Relaxed structures from a DFT study of interstitial La at the Lomer edge dislocation in Si (Fd-3m)

They can include metastable forms and reference structures, such as a clean host or a free molecule. Learned potentials proposed many of the starting structures, and made any amorphous part.

The host after the guest has left (Si560), relaxed in r2SCAN:
560
Lattice="19.118 -19.3038 -1.9265 19.1181 19.3038 1.9234 0 0 15.3992" pbc="T T T"
Si 33.209 -4.928 -0.071
Si 19.429 -16.937 -0.001
Si 21.4 -15.675 -0.001
Si 17.704 -15.444 -0.001
Si 23.509 -11.686 -0.003
Si 12.177 -11.565 0
Si 15.931 -11.631 -0.001
Si 19.694 -11.639 -0.002
Si 25.481 -10.354 -0.004
Si 10.234 -10.301 0
Si 14.074 -10.264 -0.001
Si 17.814 -10.265 -0.001
Si 21.607 -10.271 -0.002
Si 8.253 -6.463 0.003
Si 12.1 -6.45 0.001
Si 15.819 -6.279 0
Si 19.533 -6.163 -0.002
Si 31.182 -6.176 -0.036
Si 23.402 -6.147 -0.004
Si 27.32 -6.087 -0.015
Si 10.171 -5.224 0.002
Si 6.46 -5.01 0.005
Si 13.884 -5.001 0.001
Si 17.577 -4.792 -0.001
Si 21.402 -4.786 -0.002
Si 25.292 -4.741 -0.006
Si 29.261 -4.662 -0.026
Si 8.966 -1.232 0
Si 11.356 -1.227 0.001
Si 34.459 -0.968 0.001
Si 31.981 -0.918 0
Si 14.984 -0.755 -0.001
Si 5.328 -0.74 0.004
Si 18.876 -0.698 -0.001
Si 22.773 -0.663 -0.001
Si 1.342 -0.598 0.005
Si 26.745 -0.564 -0.003
Si 18.876 -18.191 1.92
Si 23.472 -13.061 1.939
Si 15.879 -12.931 1.933
Si 10.208 -9.013 1.923
Si 14.056 -8.98 1.924
Si 29.29 -8.989 1.924
Si 17.796 -8.938 1.927
Si 21.579 -8.899 1.928
Si 25.456 -8.933 1.926
Si 8.267 -7.747 1.924
Si 12.125 -7.727 1.924
Si 15.897 -7.59 1.925
Si 19.641 -7.523 1.926
Si 23.494 -7.536 1.925
Si 27.375 -7.511 1.924
Si 10.152 -3.976 1.924
Si 6.518 -3.696 1.926
Si 13.781 -3.697 1.924
Si 33.177 -3.7 1.923
Si 17.386 -3.438 1.923
Si 21.221 -3.419 1.923
Si 25.157 -3.351 1.922
Si 29.198 -3.253 1.922
Si 8.456 -2.463 1.924
Si 11.847 -2.464 1.925
Si 31.371 -2.172 1.923
Si 35.009 -2.227 1.923
Si 4.895 -2.079 1.926
Si 15.393 -2.087 1.924
Si 19.205 -2.042 1.924
Si 23.071 -2.02 1.923
Si 27.054 -1.934 1.922
Si 7.947 1.894 1.925
Si 12.468 1.892 1.925
Si 16.488 2.02 1.924
Si 3.972 2.059 1.925
Si 20.371 2.053 1.924
Si 24.199 2.088 1.924
Si 31.215 2.346 1.923
Si 35.093 2.341 1.923
Si 27.794 2.408 1.922
Si 10.21 3.093 1.925
Si 14.373 3.329 1.925
Si 6.074 3.354 1.926
Si 18.341 3.426 1.924
Si 22.195 3.449 1.924
Si 33.153 3.596 1.922
Si 25.843 3.669 1.922
Si 29.512 3.899 1.922
Si 12.142 7.447 1.923
Si 8.265 7.46 1.923
Si 16.061 7.544 1.924
Si 19.911 7.551 1.925
Si 23.646 7.619 1.924
Si 27.426 7.731 1.924
Si 10.196 8.88 1.92
Si 14.068 8.891 1.922
Si 17.975 8.934 1.925
Si 21.745 8.985 1.926
Si 25.492 9.001 1.925
Si 23.636 13.026 1.933
Si 16.062 13.077 1.914
Si 19.903 13.153 1.943
Si 21.861 14.523 1.94
Si 21.491 -14.376 1.957
Si 17.735 -14.277 2.005
Si 19.659 -12.947 1.96
Si 18.001 14.533 1.954
Si 12.176 -11.577 3.833
Si 10.235 -10.309 3.84
Si 8.254 -6.468 3.849
Si 12.097 -6.449 3.846
Si 15.817 -6.277 3.848
Si 19.532 -6.16 3.85
Si 23.405 -6.141 3.849
Si 10.169 -5.224 3.847
Si 6.462 -5.014 3.846
Si 13.881 -5 3.848
Si 17.575 -4.79 3.849
Si 21.402 -4.784 3.85
Si 8.966 -1.232 3.849
Si 11.355 -1.227 3.849
Si 34.459 -0.968 3.844
Si 31.981 -0.918 3.845
Si 14.984 -0.754 3.849
Si 5.328 -0.739 3.847
Si 18.876 -0.697 3.848
Si 22.773 -0.663 3.848
Si 1.342 -0.598 3.846
Si 26.745 -0.564 3.848
Si 12.844 0.542 3.849
Si 7.502 0.552 3.848
Si 3.519 0.714 3.845
Si 16.805 0.668 3.849
Si 20.702 0.709 3.848
Si 24.603 0.752 3.849
Si 30.74 1.092 3.85
Si 35.558 1.075 3.846
Si 28.3 1.158 3.844
Si 10.211 4.553 3.849
Si 14.246 4.723 3.849
Si 18.155 4.795 3.848
Si 21.986 4.806 3.847
Si 25.686 4.996 3.834
Si 33.132 4.984 3.812
Si 29.412 5.19 3.827
Si 12.176 6.006 3.849
Si 16.143 6.145 3.849
Si 20.023 6.182 3.848
Si 23.745 6.292 3.841
Si 27.478 6.434 3.837
Si 31.327 6.435 3.83
Si 14.047 10.316 3.85
Si 17.954 10.326 3.849
Si 21.717 10.332 3.848
Si 25.461 10.297 3.847
Si 12.095 11.733 3.85
Si 16.017 11.688 3.849
Si 23.607 11.691 3.848
Si 19.854 11.752 3.849
Si 21.968 15.921 3.85
Si 18.034 15.989 3.85
Si 20.112 17.342 3.849
Si 19.336 -17.071 3.922
Si 21.325 -15.748 3.885
Si 23.509 -11.681 3.867
Si 15.914 -11.626 3.859
Si 19.698 -11.623 3.885
Si 25.482 -10.351 3.859
Si 14.061 -10.258 3.852
Si 17.806 -10.266 3.856
Si 21.612 -10.261 3.867
Si 31.183 -6.176 3.882
Si 27.322 -6.084 3.861
Si 33.211 -4.928 3.917
Si 25.295 -4.737 3.851
Si 29.263 -4.66 3.872
Si 6.195 4.751 3.853
Si 8.254 6.021 3.851
Si 17.57 -15.621 3.951
Si 18.842 -18.552 5.746
Si 27.739 2.439 5.739
Si 33.077 3.655 5.717
Si 29.448 3.937 5.75
Si 18.003 14.532 5.745
Si 21.455 -14.416 5.811
Si 23.446 -13.085 5.79
Si 19.623 -12.987 5.808
Si 15.851 -12.937 5.784
Si 10.212 -9.028 5.772
Si 14.044 -8.972 5.773
Si 29.289 -8.997 5.79
Si 17.788 -8.932 5.777
Si 21.587 -8.878 5.78
Si 25.461 -8.926 5.783
Si 8.272 -7.756 5.771
Si 12.116 -7.723 5.772
Si 15.889 -7.585 5.775
Si 19.638 -7.519 5.776
Si 23.503 -7.524 5.779
Si 27.38 -7.51 5.788
Si 10.164 -3.979 5.772
Si 6.54 -3.707 5.771
Si 13.788 -3.699 5.771
Si 17.389 -3.436 5.773
Si 21.226 -3.415 5.773
Si 25.172 -3.34 5.775
Si 29.254 -3.198 5.804
Si 8.471 -2.467 5.773
Si 11.856 -2.466 5.77
Si 4.927 -2.087 5.768
Si 15.397 -2.086 5.773
Si 31.457 -2.052 5.839
Si 35.255 -2.104 5.791
Si 19.208 -2.04 5.774
Si 23.077 -2.015 5.775
Si 27.07 -1.916 5.782
Si 7.94 1.892 5.773
Si 12.464 1.891 5.774
Si 3.956 2.045 5.776
Si 16.483 2.02 5.773
Si 20.361 2.054 5.772
Si 24.178 2.092 5.769
Si 34.85 2.199 5.809
Si 31.146 2.405 5.754
Si 10.205 3.093 5.773
Si 6.06 3.349 5.774
Si 14.369 3.329 5.774
Si 18.334 3.427 5.773
Si 22.181 3.452 5.772
Si 25.801 3.692 5.757
Si 12.141 7.446 5.776
Si 8.265 7.46 5.779
Si 16.06 7.544 5.775
Si 19.911 7.55 5.772
Si 23.647 7.615 5.765
Si 27.425 7.725 5.76
Si 10.196 8.88 5.78
Si 14.067 8.89 5.777
Si 17.976 8.934 5.773
Si 21.747 8.983 5.768
Si 25.493 8.998 5.766
Si 23.638 13.023 5.765
Si 16.063 13.076 5.785
Si 19.904 13.151 5.755
Si 21.863 14.52 5.759
Si 17.678 -14.325 5.854
Si 33.305 -3.541 5.867
Si 18.133 15.937 7.643
Si 19.195 -17.227 7.698
Si 17.432 -15.772 7.698
Si 21.229 -15.834 7.697
Si 23.507 -11.681 7.699
Si 12.176 -11.592 7.699
Si 15.894 -11.619 7.699
Si 19.697 -11.613 7.699
Si 25.48 -10.357 7.7
Si 10.236 -10.317 7.699
Si 14.047 -10.251 7.699
Si 17.796 -10.267 7.699
Si 21.613 -10.256 7.699
Si 8.263 -6.475 7.697
Si 12.1 -6.45 7.698
Si 15.818 -6.274 7.698
Si 19.535 -6.155 7.699
Si 23.416 -6.13 7.7
Si 27.342 -6.066 7.713
Si 31.22 -6.141 7.73
Si 10.174 -5.224 7.698
Si 6.473 -5.019 7.695
Si 13.883 -4.999 7.697
Si 17.577 -4.787 7.698
Si 21.407 -4.78 7.699
Si 25.308 -4.728 7.703
Si 29.292 -4.634 7.725
Si 8.986 -1.239 7.698
Si 11.37 -1.235 7.699
Si 5.383 -0.762 7.696
Si 14.984 -0.755 7.698
Si 1.508 -0.691 7.693
Si 18.872 -0.697 7.699
Si 22.76 -0.659 7.699
Si 35.868 -0.698 7.666
Si 31.989 -0.581 7.673
Si 26.713 -0.548 7.7
Si 7.526 0.545 7.697
Si 12.846 0.542 7.699
Si 3.585 0.682 7.694
Si 16.803 0.669 7.699
Si 20.693 0.712 7.699
Si 24.579 0.763 7.7
Si 34.154 0.809 7.669
Si 28.185 1.236 7.695
Si 30.567 1.228 7.698
Si 10.205 4.55 7.699
Si 6.18 4.742 7.702
Si 14.243 4.721 7.699
Si 18.152 4.796 7.698
Si 21.979 4.809 7.696
Si 25.67 5.005 7.685
Si 33.099 4.988 7.659
Si 29.386 5.202 7.678
Si 8.243 6.012 7.7
Si 12.172 6.002 7.7
Si 16.14 6.143 7.699
Si 20.019 6.183 7.697
Si 23.733 6.301 7.693
Si 27.459 6.447 7.687
Si 31.306 6.442 7.679
Si 14.055 10.316 7.706
Si 17.965 10.321 7.701
Si 21.719 10.334 7.689
Si 25.464 10.291 7.692
Si 12.094 11.72 7.73
Si 16.033 11.683 7.709
Si 23.61 11.691 7.688
Si 19.857 11.759 7.683
Si 22.022 15.89 7.678
Si 20.189 17.305 7.674
Si 33.268 -4.884 7.767
Si 17.677 -14.326 9.543
Si 21.453 -14.417 9.585
Si 23.444 -13.088 9.605
Si 19.622 -12.988 9.588
Si 15.851 -12.937 9.614
Si 10.211 -9.026 9.625
Si 14.044 -8.972 9.624
Si 29.286 -9.003 9.622
Si 17.787 -8.931 9.62
Si 21.586 -8.879 9.617
Si 25.458 -8.93 9.62
Si 8.272 -7.754 9.625
Si 12.116 -7.722 9.625
Si 15.889 -7.585 9.623
Si 19.638 -7.519 9.621
Si 23.502 -7.525 9.62
Si 27.377 -7.517 9.622
Si 10.179 -3.983 9.625
Si 6.566 -3.718 9.623
Si 13.796 -3.701 9.624
Si 17.394 -3.436 9.624
Si 21.233 -3.413 9.624
Si 33.442 -3.406 9.623
Si 25.188 -3.331 9.624
Si 29.325 -3.138 9.624
Si 8.488 -2.471 9.624
Si 11.867 -2.467 9.625
Si 4.964 -2.095 9.624
Si 15.402 -2.086 9.623
Si 19.212 -2.039 9.624
Si 23.084 -2.01 9.624
Si 35.545 -2.035 9.622
Si 27.091 -1.9 9.624
Si 31.596 -1.913 9.623
Si 7.93 1.89 9.624
Si 12.46 1.889 9.624
Si 3.93 2.03 9.624
Si 16.477 2.019 9.624
Si 20.349 2.054 9.624
Si 24.154 2.097 9.624
Si 34.567 2.128 9.622
Si 27.678 2.469 9.623
Si 31.067 2.464 9.623
Si 10.198 3.091 9.624
Si 6.04 3.342 9.623
Si 14.365 3.327 9.624
Si 18.326 3.428 9.624
Si 22.164 3.455 9.624
Si 25.755 3.717 9.624
Si 32.971 3.739 9.623
Si 29.373 3.977 9.623
Si 8.257 7.449 9.626
Si 12.142 7.442 9.626
Si 16.065 7.541 9.625
Si 19.917 7.549 9.623
Si 23.645 7.62 9.623
Si 27.423 7.722 9.623
Si 10.188 8.862 9.629
Si 14.072 8.885 9.627
Si 17.984 8.929 9.624
Si 21.744 8.994 9.622
Si 25.492 9.001 9.622
Si 23.652 13.013 9.613
Si 16.097 13.085 9.635
Si 19.929 13.141 9.603
Si 18.045 14.532 9.593
Si 21.886 14.514 9.608
Si 18.842 -18.552 9.65
Si 17.57 -15.621 11.446
Si 19.335 -17.072 11.476
Si 21.324 -15.749 11.511
Si 23.504 -11.686 11.528
Si 15.912 -11.625 11.539
Si 19.696 -11.624 11.511
Si 25.477 -10.36 11.537
Si 14.06 -10.257 11.545
Si 17.804 -10.266 11.542
Si 21.61 -10.263 11.529
Si 15.821 -6.277 11.549
Si 19.536 -6.159 11.547
Si 23.412 -6.137 11.546
Si 27.339 -6.07 11.534
Si 31.218 -6.142 11.515
Si 33.267 -4.885 11.478
Si 17.579 -4.79 11.548
Si 21.407 -4.783 11.547
Si 25.305 -4.732 11.544
Si 29.29 -4.636 11.521
Si 8.986 -1.238 11.549
Si 14.984 -0.755 11.549
Si 18.872 -0.698 11.549
Si 22.76 -0.659 11.549
Si 26.713 -0.548 11.547
Si 12.846 0.542 11.549
Si 16.803 0.668 11.549
Si 20.693 0.712 11.549
Si 24.579 0.763 11.548
Si 30.567 1.227 11.548
Si 10.204 4.547 11.549
Si 6.178 4.739 11.546
Si 14.244 4.72 11.549
Si 18.153 4.796 11.55
Si 8.24 6.006 11.548
Si 12.173 5.998 11.549
Si 16.142 6.142 11.55
Si 14.061 10.317 11.549
Si 17.975 10.317 11.549
Si 21.716 10.343 11.549
Si 25.461 10.295 11.55
Si 12.092 11.711 11.549
Si 16.048 11.678 11.549
Si 23.609 11.698 11.549
Si 19.854 11.773 11.549
Si 18.264 15.865 11.548
Si 22.085 15.858 11.548
Si 20.274 17.268 11.548
Si 12.174 -11.575 11.565
Si 10.233 -10.306 11.559
Si 8.262 -6.47 11.55
Si 12.102 -6.451 11.552
Si 10.176 -5.225 11.552
Si 6.472 -5.017 11.553
Si 13.885 -5 11.551
Si 11.37 -1.235 11.55
Si 5.383 -0.762 11.552
Si 1.507 -0.691 11.556
Si 35.868 -0.697 11.578
Si 31.989 -0.582 11.573
Si 7.525 0.546 11.551
Si 3.584 0.682 11.554
Si 34.154 0.809 11.575
Si 28.185 1.236 11.552
Si 21.98 4.809 11.551
Si 25.669 5.007 11.562
Si 33.098 4.988 11.586
Si 29.385 5.204 11.568
Si 20.02 6.183 11.55
Si 23.732 6.305 11.556
Si 27.458 6.45 11.56
Si 31.305 6.443 11.566
Si 21.49 -14.377 13.439
Si 17.734 -14.277 13.392
Si 19.658 -12.947 13.436
Si 33.304 -3.542 13.378
Si 29.253 -3.2 13.442
Si 31.456 -2.054 13.407
Si 34.849 2.199 13.436
Si 18.876 -18.191 13.478
Si 23.47 -13.064 13.457
Si 15.878 -12.931 13.465
Si 10.207 -9.012 13.478
Si 14.056 -8.979 13.474
Si 29.287 -8.998 13.455
Si 17.795 -8.938 13.47
Si 21.578 -8.9 13.466
Si 25.455 -8.936 13.463
Si 8.267 -7.745 13.478
Si 12.125 -7.726 13.476
Si 15.896 -7.589 13.473
Si 19.641 -7.523 13.47
Si 23.494 -7.537 13.468
Si 27.374 -7.516 13.457
Si 10.164 -3.979 13.476
Si 6.54 -3.706 13.478
Si 13.788 -3.7 13.476
Si 17.39 -3.438 13.474
Si 21.226 -3.418 13.473
Si 25.171 -3.343 13.47
Si 8.471 -2.466 13.475
Si 11.857 -2.466 13.479
Si 4.927 -2.086 13.481
Si 15.398 -2.087 13.474
Si 35.255 -2.104 13.453
Si 19.208 -2.041 13.474
Si 23.076 -2.016 13.472
Si 27.069 -1.918 13.464
Si 7.939 1.891 13.476
Si 12.464 1.89 13.475
Si 3.955 2.043 13.473
Si 16.483 2.02 13.474
Si 20.361 2.054 13.475
Si 24.178 2.093 13.478
Si 27.739 2.44 13.506
Si 31.146 2.406 13.492
Si 10.204 3.091 13.476
Si 6.059 3.347 13.475
Si 14.37 3.327 13.475
Si 18.334 3.427 13.475
Si 22.181 3.453 13.476
Si 25.801 3.693 13.489
Si 33.077 3.655 13.528
Si 29.447 3.938 13.495
Si 8.258 7.449 13.469
Si 12.142 7.442 13.472
Si 16.065 7.541 13.474
Si 19.916 7.549 13.476
Si 23.643 7.624 13.481
Si 27.422 7.73 13.486
Si 10.188 8.862 13.468
Si 14.072 8.885 13.471
Si 17.984 8.929 13.475
Si 21.742 8.996 13.478
Si 25.489 9.006 13.48
Si 23.651 13.016 13.482
Si 16.096 13.085 13.463
Si 19.928 13.142 13.494
Si 18.044 14.533 13.504
Si 21.885 14.516 13.488
Si 12.844 0.542 15.399
Si 7.502 0.552 15.402
Si 3.519 0.714 15.405
Si 16.805 0.668 15.398
Si 20.702 0.709 15.398
Si 24.602 0.752 15.398
Si 30.74 1.092 15.395
Si 35.558 1.075 15.399
Si 28.3 1.158 15.399
Si 10.211 4.551 15.399
Si 6.192 4.748 15.396
Si 14.247 4.722 15.399
Si 18.157 4.795 15.399
Si 21.987 4.807 15.401
Si 25.685 4.999 15.411
Si 33.131 4.985 15.432
Si 29.411 5.192 15.417
Si 8.251 6.015 15.398
Si 12.176 6.002 15.399
Si 16.144 6.143 15.399
Si 20.024 6.182 15.401
Si 23.743 6.296 15.404
Si 27.477 6.437 15.408
Si 31.326 6.436 15.414
Si 14.054 10.316 15.392
Si 17.964 10.322 15.397
Si 21.715 10.339 15.408
Si 25.46 10.3 15.405
Si 12.092 11.719 15.368
Si 16.032 11.683 15.389
Si 23.606 11.697 15.408
Si 19.853 11.763 15.415
Si 22.022 15.891 15.419
Si 20.188 17.305 15.422
Si 18.132 15.937 15.455
